Relaxed structures from a DFT study of these cases:
- an N dangling bond (backed by two Si) with added H near the interface of Si3N4 on Si(001)
- an N dangling bond (backed by two Si) near the interface of Si3N4 on Si(001)

They can include metastable forms and reference structures, such as a clean host or a free molecule. Learned potentials proposed many of the starting structures, and made any amorphous part.

A periodic cell (H17N72Si163, charge -1), relaxed in r2SCAN:
252
Lattice="11.5491 0 0 0 11.5491 0 0.5542 0.4135 28.1478" pbc="T T T"
N 6.828 3.515 0.027
Si 6.539 8.936 0.032
N 11.377 5.01 0.065
N 6.541 10.624 0.128
H 0.059 5.986 0.205
N 4.006 3.931 0.454
N 4.139 0.231 0.574
Si 9.697 0.451 0.779
Si 9.908 4.541 0.967
Si 9.701 8.456 0.964
Si 2.447 3.454 1.125
Si 5.609 3.794 1.206
Si 2.53 11.522 1.231
Si 2.806 7.727 1.331
Si 5.63 11.411 1.406
Si 5.199 7.833 1.55
Si 9.961 2.361 2.209
Si 2.114 5.665 2.34
Si 9.767 6.379 2.367
Si 5.874 5.805 2.503
Si 9.628 10.202 2.474
Si 5.98 1.917 2.572
Si 2.16 9.643 2.578
Si 2.255 1.81 2.699
Si 5.712 9.681 2.93
Si 8.031 2.17 3.716
Si 0.182 6.065 3.702
Si 0.196 2.158 3.789
Si 7.871 6.054 3.763
Si 0.098 9.892 3.769
Si 3.96 5.779 3.886
Si 7.826 9.858 3.948
Si 4.138 1.941 4.05
Si 3.839 9.746 4.222
Si 0.195 4.121 5.114
Si 7.94 4.088 5.112
Si 0.18 7.936 5.148
Si 0.175 0.236 5.197
Si 7.903 0.283 5.22
Si 7.865 7.896 5.234
Si 4.056 3.938 5.302
Si 3.958 7.711 5.319
Si 4.012 0.136 5.493
Si 9.841 4.077 6.517
Si 9.821 0.2 6.601
Si 6.036 4.049 6.557
Si 2.081 4.051 6.574
Si 2.04 7.861 6.625
Si 5.947 7.86 6.594
Si 9.822 7.876 6.554
Si 2.027 0.223 6.695
Si 6.026 0.209 6.679
Si 9.837 2.172 7.919
Si 9.839 5.967 7.94
Si 2.069 2.175 7.998
Si 6.004 2.169 7.98
Si 2.093 5.951 7.981
Si 6 5.955 7.952
Si 2.095 9.79 7.982
Si 6 9.782 7.969
Si 9.83 9.791 7.951
Si 4.047 2.185 9.307
Si 7.937 2.178 9.319
Si 0.192 5.957 9.345
Si 4.066 5.987 9.303
Si 7.914 5.975 9.313
Si 4.057 9.811 9.307
Si 7.913 9.772 9.34
Si 11.715 2.18 9.355
Si 0.194 9.775 9.354
Si 4.067 0.217 10.609
Si 7.933 0.216 10.609
Si 11.754 0.206 10.632
Si 4.074 4.099 10.701
Si 7.917 4.095 10.718
Si 0.216 7.85 10.748
Si 4.081 7.893 10.706
Si 7.913 7.851 10.735
Si 11.756 4.089 10.754
Si 6.005 0.252 11.944
Si 2.148 0.245 11.959
Si 9.841 11.714 11.976
Si 2.175 4.133 12.085
Si 5.988 4.095 12.096
Si 9.828 4.11 12.094
Si 9.832 7.826 12.107
Si 2.175 7.876 12.102
Si 5.987 7.884 12.124
Si 9.852 2.105 13.278
Si 2.225 2.161 13.333
Si 2.137 9.889 13.322
Si 6.085 9.924 13.328
Si 5.983 2.12 13.381
Si 9.843 9.8 13.359
Si 2.2 5.991 13.585
Si 5.942 5.965 13.573
Si 9.838 5.963 13.588
Si 11.805 2.145 14.55
Si 7.964 1.998 14.636
Si 4.12 10.038 14.559
Si 11.766 9.827 14.69
Si 4.084 2.203 14.808
Si 7.976 9.839 14.772
Si 7.863 5.924 14.943
Si 11.814 6.008 14.949
Si 4.077 5.971 15.111
Si 11.78 0.272 15.902
Si 4.167 8.258 15.985
Si 4.127 0.264 16.122
Si 7.887 3.806 16.069
Si 11.782 3.914 16.073
Si 7.855 7.943 16.196
Si 11.855 8.031 16.23
Si 8.13 11.761 16.172
Si 4.039 3.85 16.559
Si 9.843 3.317 17.228
H 9.761 9.882 17.265
Si 2.069 11.789 17.331
Si 10.118 0.922 17.444
Si 9.809 8.384 17.409
Si 2.354 8.682 17.362
Si 6.143 11.705 17.403
Si 5.952 8.556 17.485
Si 6.195 3.238 17.646
Si 1.865 3.36 17.707
N 6.106 10.15 18.217
N 1.959 10.246 18.201
N 1.73 1.684 18.349
N 6.283 1.572 18.45
N 2.813 7.394 18.472
N 5.678 7.377 18.728
N 9.763 4.103 18.83
H 11.671 7.271 18.865
N 6.643 4.34 18.956
N 1.329 4.47 18.998
H 6.477 6.798 18.965
H 6.815 10.1 18.965
N 10.697 0.609 19.072
N 4.015 5.091 19.439
Si 4.208 6.818 19.378
Si 1.431 7.384 19.52
Si 0.651 1.294 19.718
Si 8.216 4.056 19.682
Si 11.277 4.203 19.74
Si 9.749 8.748 19.741
Si 1.199 10.133 19.811
N 11.108 9.735 19.982
Si 6.408 1.663 20.212
Si 5.36 4.27 20.185
Si 2.459 4.923 20.262
N 8.659 10.041 20.271
N 11.778 2.723 20.505
N 1.903 8.787 20.459
Si 10.087 11.164 20.514
N 7.798 2.601 20.604
N 5.079 2.672 20.679
N 1.488 11.594 20.715
N 1.756 6.376 20.81
H 3.933 10.188 20.866
N 9.167 7.67 21.027
N 8.384 4.988 21.126
N 4.206 7.137 21.182
N 10.951 4.975 21.273
H 5.924 8.468 21.306
N 5.968 0.533 21.5
Si 2.647 7.742 21.516
H 6.531 5.7 21.641
N 5.769 5.033 21.685
Si 9.586 6.087 21.706
Si 8.217 9.105 21.672
N 3.056 4.365 21.8
N 6.49 9.144 21.82
N 3.913 10.414 21.862
Si 11.176 3.328 21.965
Si 8.272 3.519 22.006
Si 4.855 1.768 22.135
Si 4.282 5.667 22.206
Si 2.562 11.498 22.157
N 3.142 1.567 22.334
Si 5.625 10.556 22.292
N 9.725 2.689 22.412
H 11.498 8.753 22.437
Si 2.471 3.085 22.806
H 10.875 11.539 22.793
N 11.264 7.955 23.02
N 0.784 2.969 23.144
N 2.396 8.081 23.091
N 8.869 9.45 23.3
N 9.303 6.345 23.453
N 7.953 3.757 23.727
N 5.399 2.018 23.802
Si 9.787 8.031 23.843
N 2.029 10.841 23.754
N 10.826 11.483 23.833
N 8.171 0.9 23.888
Si 9.064 2.361 23.929
N 4.197 5.928 23.907
Si 1.079 7.426 23.883
N 1.341 5.783 24.041
N 5.977 10.822 24.009
Si 9.176 11.029 24.18
H 4.374 7.909 24.272
Si 2.624 9.263 24.282
Si 6.539 0.866 24.446
N 3.032 3.511 24.355
H 0.554 5.251 24.392
Si 8.373 5.27 24.486
Si 2.791 5.19 24.719
N 4.248 8.821 24.702
Si 11.958 2.72 24.79
Si 0.742 11.519 24.75
N 7.028 6.261 24.887
Si 4.422 2.776 25.047
Si 5.473 5.613 25.007
N 10.258 2.479 25.076
N 1.371 8.421 25.289
Si 5.512 9.759 25.288
N 1.258 1.466 25.514
N 10.085 8.36 25.57
N 5.198 4.114 25.778
N 11.934 4.07 25.85
N 8.781 10.809 25.875
N 9.093 4.84 26.027
N 11.888 10.689 26.143
N 6.544 0.995 26.194
Si 10.306 3.695 26.242
Si 11.645 9.013 26.249
N 3.89 1.711 26.299
N 6.957 8.814 26.29
Si 6.749 7.048 26.437
Si 8.802 9.195 26.355
N 2.784 5.329 26.463
N 4.73 10.56 26.548
N 5.17 6.498 26.558
Si 2.269 1.699 26.916
Si 5.007 0.625 26.997
H 3.994 10.031 26.997
Si 7.978 11.921 27.026
Si 1.388 4.559 27.121
Si 4.409 5.047 27.052
H 10.316 3.254 27.638
Si 8.56 5.058 27.681
N 7.768 6.559 27.688
Si 11.982 11.057 27.813
N 9.007 1.324 27.897
N 2.027 3.172 27.918
H 2.979 8.326 28.049
N 11.59 9.229 28.025
N 2.016 11.876 27.994
H 7.716 2.959 28.117
H 8.357 7.292 28.074
N 8.821 8.976 28.071

A periodic cell (H17N72Si163, charge +1), relaxed in HSE06:
252
Lattice="11.5491 0 0 0 11.5491 0 0.5542 0.4135 28.1478" pbc="T T T"
N 6.833 3.509 0.039
Si 6.532 8.926 0.049
N 11.384 4.986 0.08
N 6.524 10.614 0.126
H 0.063 5.961 0.222
N 4.016 3.931 0.464
N 4.135 0.217 0.576
Si 9.687 0.441 0.799
Si 9.915 4.524 0.982
Si 9.698 8.45 0.977
Si 2.46 3.455 1.139
Si 5.615 3.791 1.219
Si 2.529 11.517 1.242
Si 2.806 7.724 1.357
Si 5.622 11.403 1.415
Si 5.196 7.824 1.572
Si 9.958 2.353 2.221
Si 2.118 5.659 2.35
Si 9.77 6.371 2.371
Si 5.879 5.798 2.516
Si 9.626 10.198 2.484
Si 5.977 1.912 2.58
Si 2.163 9.643 2.594
Si 2.258 1.807 2.708
Si 5.712 9.677 2.94
Si 8.029 2.167 3.723
Si 0.185 6.062 3.707
Si 0.197 2.157 3.794
Si 7.874 6.054 3.772
Si 0.099 9.894 3.776
Si 3.962 5.778 3.893
Si 7.824 9.86 3.958
Si 4.139 1.941 4.06
Si 3.84 9.749 4.234
Si 0.193 4.122 5.118
Si 7.939 4.088 5.117
Si 0.179 7.937 5.148
Si 0.173 0.239 5.2
Si 7.903 0.285 5.226
Si 7.865 7.897 5.239
Si 4.056 3.939 5.309
Si 3.959 7.711 5.321
Si 4.013 0.139 5.503
Si 9.839 4.079 6.519
Si 9.82 0.204 6.603
Si 2.079 4.055 6.574
Si 6.034 4.053 6.561
Si 2.038 7.866 6.623
Si 5.946 7.864 6.596
Si 9.822 7.88 6.555
Si 2.024 0.229 6.696
Si 6.027 0.215 6.684
Si 9.833 2.176 7.919
Si 9.836 5.972 7.937
Si 9.827 9.795 7.949
Si 2.065 2.181 7.998
Si 6.001 2.175 7.983
Si 2.088 5.957 7.978
Si 5.997 5.961 7.953
Si 2.091 9.796 7.979
Si 5.999 9.787 7.969
Si 4.041 2.192 9.305
Si 7.935 2.186 9.318
Si 0.187 5.966 9.34
Si 4.059 5.998 9.299
Si 7.913 5.983 9.31
Si 4.053 9.82 9.302
Si 7.911 9.779 9.338
Si 11.709 2.188 9.352
Si 0.19 9.783 9.35
Si 4.061 0.224 10.606
Si 7.928 0.224 10.606
Si 11.748 0.215 10.624
Si 4.065 4.11 10.693
Si 7.914 4.105 10.714
Si 11.749 4.098 10.746
Si 0.211 7.858 10.741
Si 4.074 7.905 10.7
Si 7.908 7.86 10.73
Si 5.999 0.263 11.938
Si 9.837 0.179 11.97
Si 2.139 0.257 11.952
Si 2.164 4.147 12.076
Si 5.98 4.109 12.081
Si 9.825 4.122 12.09
Si 9.828 7.836 12.099
Si 2.167 7.889 12.095
Si 5.98 7.895 12.114
Si 9.85 2.117 13.275
Si 2.22 2.176 13.32
Si 9.836 9.812 13.346
Si 2.125 9.902 13.315
Si 6.072 9.934 13.319
Si 5.971 2.139 13.365
Si 2.193 6.005 13.572
Si 5.927 5.975 13.555
Si 9.834 5.978 13.581
Si 11.804 2.171 14.545
Si 4.106 10.044 14.547
Si 7.951 2.034 14.619
Si 11.749 9.845 14.688
Si 4.076 2.225 14.792
Si 7.97 9.854 14.757
Si 7.849 5.936 14.917
Si 11.81 6.033 14.939
Si 4.066 5.969 15.096
Si 11.801 0.293 15.901
Si 4.15 8.253 15.961
Si 8.082 0.237 16.141
Si 4.129 0.284 16.093
Si 7.859 3.834 16.064
Si 11.794 3.945 16.067
Si 7.812 7.952 16.172
Si 11.852 8.054 16.237
Si 4.036 3.861 16.55
Si 9.835 3.417 17.206
Si 2.098 0.257 17.319
Si 10.078 1.043 17.314
Si 9.769 8.383 17.36
Si 2.364 8.684 17.366
H 9.678 9.902 17.398
Si 6.112 11.72 17.403
Si 5.916 8.559 17.474
Si 6.18 3.251 17.651
Si 1.869 3.384 17.706
N 6.057 10.156 18.203
N 2.016 10.267 18.209
N 1.736 1.688 18.353
N 6.265 1.583 18.451
N 2.805 7.417 18.5
N 5.67 7.381 18.726
N 9.765 4.124 18.837
H 6.41 6.692 18.809
H 11.652 7.244 18.884
N 10.651 0.721 19.038
N 6.641 4.35 18.964
N 1.329 4.466 19.018
H 6.701 10.098 18.994
N 4.017 5.099 19.44
Si 4.204 6.826 19.395
Si 1.425 7.362 19.53
Si 0.714 1.325 19.726
Si 8.212 4.06 19.685
Si 9.78 8.552 19.709
Si 11.277 4.203 19.751
N 11.139 9.677 19.767
Si 1.273 10.13 19.782
Si 10.044 10.921 19.756
Si 6.393 1.683 20.208
Si 5.359 4.283 20.198
N 8.725 10.021 20.233
Si 2.472 4.921 20.273
N 11.767 2.712 20.506
N 1.826 8.766 20.499
N 7.803 2.595 20.589
N 5.08 2.686 20.695
N 1.412 11.578 20.737
N 1.752 6.364 20.822
H 3.956 10.243 20.842
N 8.395 4.974 21.139
N 9.188 7.657 21.054
N 4.195 7.146 21.186
H 5.991 8.502 21.249
N 10.952 4.953 21.297
N 5.969 0.543 21.491
Si 2.634 7.727 21.535
H 6.538 5.708 21.648
N 5.772 5.051 21.685
Si 8.262 9.106 21.694
N 3.068 4.362 21.803
Si 9.595 6.05 21.752
N 6.544 9.193 21.754
N 3.92 10.42 21.844
Si 11.177 3.309 21.982
Si 8.292 3.49 22.001
Si 4.861 1.771 22.146
Si 4.283 5.669 22.217
Si 2.573 11.493 22.19
N 3.141 1.564 22.316
Si 5.637 10.57 22.291
N 9.734 2.606 22.382
H 11.546 8.758 22.537
Si 2.481 3.087 22.813
H 10.998 11.457 22.835
N 11.273 7.918 23.032
N 0.795 2.958 23.142
N 2.39 8.072 23.106
N 8.922 9.462 23.273
N 9.302 6.342 23.471
N 8.001 3.742 23.712
N 5.402 2 23.807
N 2.028 10.833 23.755
N 10.839 11.458 23.836
N 8.184 0.884 23.891
Si 9.086 2.341 23.93
N 4.202 5.921 23.913
Si 1.089 7.402 23.917
Si 9.806 8.017 23.868
N 5.996 10.801 24.001
N 1.352 5.764 24.071
Si 9.179 11.023 24.216
H 4.368 7.897 24.288
Si 2.625 9.251 24.3
N 3.04 3.494 24.359
Si 6.545 0.849 24.455
H 0.586 5.246 24.489
Si 8.379 5.25 24.509
Si 2.809 5.174 24.739
N 4.253 8.823 24.689
Si 11.986 2.722 24.799
Si 0.762 11.522 24.779
N 7.033 6.239 24.893
Si 5.474 5.604 25.019
N 10.285 2.473 25.064
Si 4.427 2.759 25.063
N 1.365 8.428 25.297
Si 5.524 9.746 25.297
N 1.278 1.463 25.517
N 10.081 8.368 25.573
N 5.194 4.105 25.779
N 11.944 4.063 25.861
N 8.778 10.794 25.883
N 9.099 4.813 26.033
N 6.546 0.977 26.192
N 11.883 10.695 26.155
N 3.898 1.692 26.305
Si 10.316 3.674 26.256
N 6.958 8.802 26.286
Si 11.641 9.022 26.266
Si 6.755 7.035 26.445
Si 8.793 9.183 26.378
N 2.793 5.317 26.474
N 4.73 10.548 26.541
N 5.176 6.485 26.555
Si 2.283 1.691 26.938
Si 5.012 0.606 27.009
H 4.016 10.008 27.008
Si 7.972 11.911 27.045
Si 1.399 4.544 27.14
Si 4.415 5.035 27.065
H 10.322 3.213 27.645
Si 8.568 5.043 27.693
N 7.784 6.549 27.683
Si 11.975 11.06 27.834
N 9.009 1.307 27.899
N 2.047 3.162 27.926
N 11.577 9.236 28.028
N 2.012 11.87 28.004
H 7.719 2.954 28.135
H 8.356 7.283 28.087
H 2.987 8.329 28.073
N 8.813 8.968 28.082

A periodic cell (H17N72Si163, net moment 1 μB), relaxed in HSE06:
252
Lattice="11.5491 0 0 0 11.5491 0 0.5542 0.4135 28.1478" pbc="T T T"
N 6.834 3.512 0.035
Si 6.53 8.927 0.033
N 11.385 4.989 0.08
N 6.525 10.615 0.125
H 0.055 5.968 0.208
N 4.014 3.934 0.459
N 4.133 0.224 0.574
Si 9.686 0.444 0.79
Si 9.912 4.529 0.973
Si 9.697 8.455 0.965
Si 2.458 3.454 1.13
Si 5.614 3.793 1.211
Si 2.526 11.52 1.234
Si 2.81 7.725 1.353
Si 5.621 11.404 1.409
Si 5.199 7.828 1.566
Si 9.957 2.355 2.214
Si 2.118 5.659 2.346
Si 9.771 6.374 2.365
Si 5.879 5.8 2.51
Si 9.627 10.198 2.478
Si 5.977 1.913 2.574
Si 2.164 9.645 2.589
Si 2.257 1.808 2.702
Si 5.711 9.679 2.936
Si 8.029 2.166 3.718
Si 0.185 6.062 3.703
Si 0.196 2.157 3.79
Si 7.876 6.053 3.767
Si 0.099 9.892 3.772
Si 3.963 5.777 3.889
Si 7.826 9.858 3.953
Si 4.139 1.94 4.055
Si 3.84 9.749 4.23
Si 0.195 4.12 5.116
Si 7.941 4.086 5.114
Si 0.181 7.935 5.147
Si 0.175 0.237 5.198
Si 7.904 0.283 5.223
Si 7.867 7.895 5.235
Si 4.057 3.938 5.305
Si 3.96 7.71 5.319
Si 4.014 0.139 5.5
Si 9.841 4.076 6.518
Si 9.822 0.201 6.602
Si 6.036 4.05 6.558
Si 2.081 4.052 6.574
Si 2.04 7.863 6.623
Si 5.948 7.861 6.594
Si 9.823 7.876 6.554
Si 2.026 0.225 6.696
Si 6.029 0.211 6.682
Si 9.836 2.173 7.92
Si 9.839 5.968 7.938
Si 9.83 9.791 7.95
Si 2.068 2.178 7.998
Si 6.005 2.171 7.982
Si 2.092 5.953 7.979
Si 6 5.956 7.952
Si 2.095 9.791 7.98
Si 6.001 9.783 7.969
Si 4.046 2.187 9.306
Si 7.938 2.181 9.32
Si 0.19 5.96 9.343
Si 4.064 5.99 9.301
Si 7.914 5.977 9.312
Si 4.056 9.812 9.305
Si 7.913 9.774 9.339
Si 11.713 2.183 9.354
Si 0.193 9.777 9.352
Si 4.066 0.218 10.607
Si 7.932 0.218 10.608
Si 11.752 0.209 10.627
Si 4.071 4.103 10.698
Si 7.916 4.099 10.717
Si 0.214 7.852 10.746
Si 4.079 7.896 10.705
Si 7.911 7.853 10.733
Si 11.754 4.092 10.751
Si 6.003 0.255 11.941
Si 2.144 0.249 11.954
Si 9.84 11.719 11.974
Si 2.171 4.137 12.082
Si 5.986 4.1 12.091
Si 9.827 4.115 12.093
Si 9.83 7.83 12.104
Si 2.172 7.879 12.099
Si 5.985 7.886 12.122
Si 9.851 2.109 13.275
Si 2.222 2.164 13.327
Si 2.131 9.893 13.317
Si 6.082 9.926 13.325
Si 5.978 2.126 13.375
Si 9.839 9.805 13.354
Si 2.197 5.994 13.58
Si 5.938 5.967 13.569
Si 9.837 5.968 13.586
Si 11.803 2.155 14.547
Si 4.113 10.04 14.55
Si 7.959 2.01 14.628
Si 11.757 9.832 14.688
Si 4.08 2.21 14.8
Si 7.974 9.845 14.77
Si 7.86 5.926 14.937
Si 11.812 6.017 14.945
Si 4.073 5.967 15.104
Si 11.79 0.279 15.901
Si 4.158 8.256 15.971
Si 4.128 0.269 16.109
Si 7.876 3.811 16.07
Si 11.785 3.924 16.07
Si 7.843 7.946 16.189
Si 11.854 8.04 16.233
Si 8.111 11.772 16.161
Si 4.037 3.852 16.553
Si 9.842 3.347 17.221
H 9.744 9.911 17.29
Si 2.08 11.795 17.322
Si 10.105 0.961 17.397
Si 9.797 8.408 17.384
Si 2.357 8.685 17.361
Si 6.13 11.71 17.402
Si 5.936 8.555 17.475
Si 6.185 3.238 17.649
Si 1.865 3.371 17.703
N 6.087 10.149 18.204
N 1.975 10.255 18.203
N 1.731 1.687 18.344
N 6.269 1.575 18.451
N 2.811 7.406 18.479
N 5.671 7.374 18.719
N 9.763 4.108 18.831
H 6.437 6.727 18.866
H 11.668 7.289 18.865
N 6.639 4.341 18.958
N 1.328 4.468 19.005
H 6.765 10.097 18.971
N 10.685 0.647 19.057
N 4.015 5.094 19.436
Si 4.205 6.821 19.383
Si 1.434 7.381 19.519
Si 0.68 1.314 19.71
Si 8.213 4.056 19.68
Si 11.275 4.203 19.742
Si 9.757 8.685 19.726
Si 1.233 10.133 19.797
N 11.122 9.719 19.916
Si 6.396 1.677 20.21
Si 5.358 4.276 20.191
Si 2.464 4.926 20.263
N 8.697 10.044 20.271
Si 10.103 11.082 20.258
N 11.775 2.72 20.503
N 1.881 8.781 20.471
N 7.799 2.599 20.595
N 5.077 2.68 20.689
N 1.448 11.592 20.727
N 1.752 6.374 20.809
H 3.933 10.197 20.866
N 9.172 7.672 21.032
N 8.388 4.982 21.127
N 4.2 7.14 21.181
N 10.946 4.965 21.28
H 5.951 8.478 21.303
N 5.967 0.543 21.498
Si 2.641 7.733 21.522
H 6.534 5.701 21.64
N 5.769 5.042 21.682
Si 9.585 6.077 21.721
Si 8.237 9.11 21.685
N 3.059 4.367 21.797
N 6.514 9.175 21.788
N 3.914 10.424 21.859
Si 11.175 3.322 21.969
Si 8.286 3.506 21.998
Si 4.858 1.771 22.143
Si 4.28 5.666 22.206
Si 2.565 11.503 22.17
N 3.141 1.57 22.326
Si 5.628 10.569 22.292
N 9.73 2.639 22.389
H 11.52 8.74 22.472
Si 2.475 3.09 22.806
H 10.94 11.52 22.822
N 11.265 7.929 23.023
N 0.789 2.97 23.139
N 2.39 8.079 23.094
N 8.896 9.461 23.287
N 9.292 6.35 23.454
N 7.986 3.751 23.713
N 2.021 10.843 23.749
N 5.4 2.01 23.806
Si 9.793 8.027 23.85
N 10.826 11.475 23.834
N 8.178 0.894 23.893
Si 9.078 2.352 23.925
N 4.198 5.924 23.906
Si 1.083 7.416 23.898
N 5.987 10.814 24.006
N 1.348 5.777 24.064
Si 9.172 11.025 24.203
H 4.361 7.91 24.282
Si 2.618 9.264 24.282
N 3.033 3.502 24.356
Si 6.54 0.858 24.452
H 0.575 5.254 24.458
Si 8.376 5.262 24.493
Si 2.802 5.182 24.73
N 4.243 8.83 24.693
Si 11.977 2.728 24.792
Si 0.749 11.526 24.763
N 7.028 6.245 24.891
Si 5.47 5.609 25.011
N 10.276 2.486 25.063
Si 4.421 2.766 25.054
N 1.362 8.435 25.285
Si 5.515 9.755 25.291
N 1.266 1.468 25.514
N 10.079 8.368 25.566
N 5.19 4.11 25.776
N 11.941 4.069 25.857
N 8.774 10.8 25.88
N 9.097 4.831 26.026
N 11.878 10.699 26.145
N 6.542 0.985 26.194
Si 10.311 3.689 26.246
Si 11.636 9.025 26.25
N 3.892 1.698 26.3
N 6.954 8.806 26.286
Si 6.75 7.038 26.439
Si 8.793 9.188 26.364
N 2.789 5.322 26.47
N 4.731 10.55 26.548
N 5.17 6.49 26.552
Si 2.276 1.694 26.927
Si 5.009 0.613 27.003
H 4.002 10.018 26.999
Si 7.97 11.913 27.038
Si 1.397 4.548 27.132
Si 4.411 5.039 27.057
H 10.31 3.228 27.637
Si 8.564 5.051 27.684
N 7.772 6.553 27.685
Si 11.972 11.061 27.821
N 9.002 1.31 27.902
N 2.043 3.166 27.921
N 11.576 9.238 28.018
N 2.008 11.874 27.998
H 7.722 2.957 28.13
H 8.353 7.288 28.076
H 2.988 8.327 28.071
N 8.812 8.969 28.072
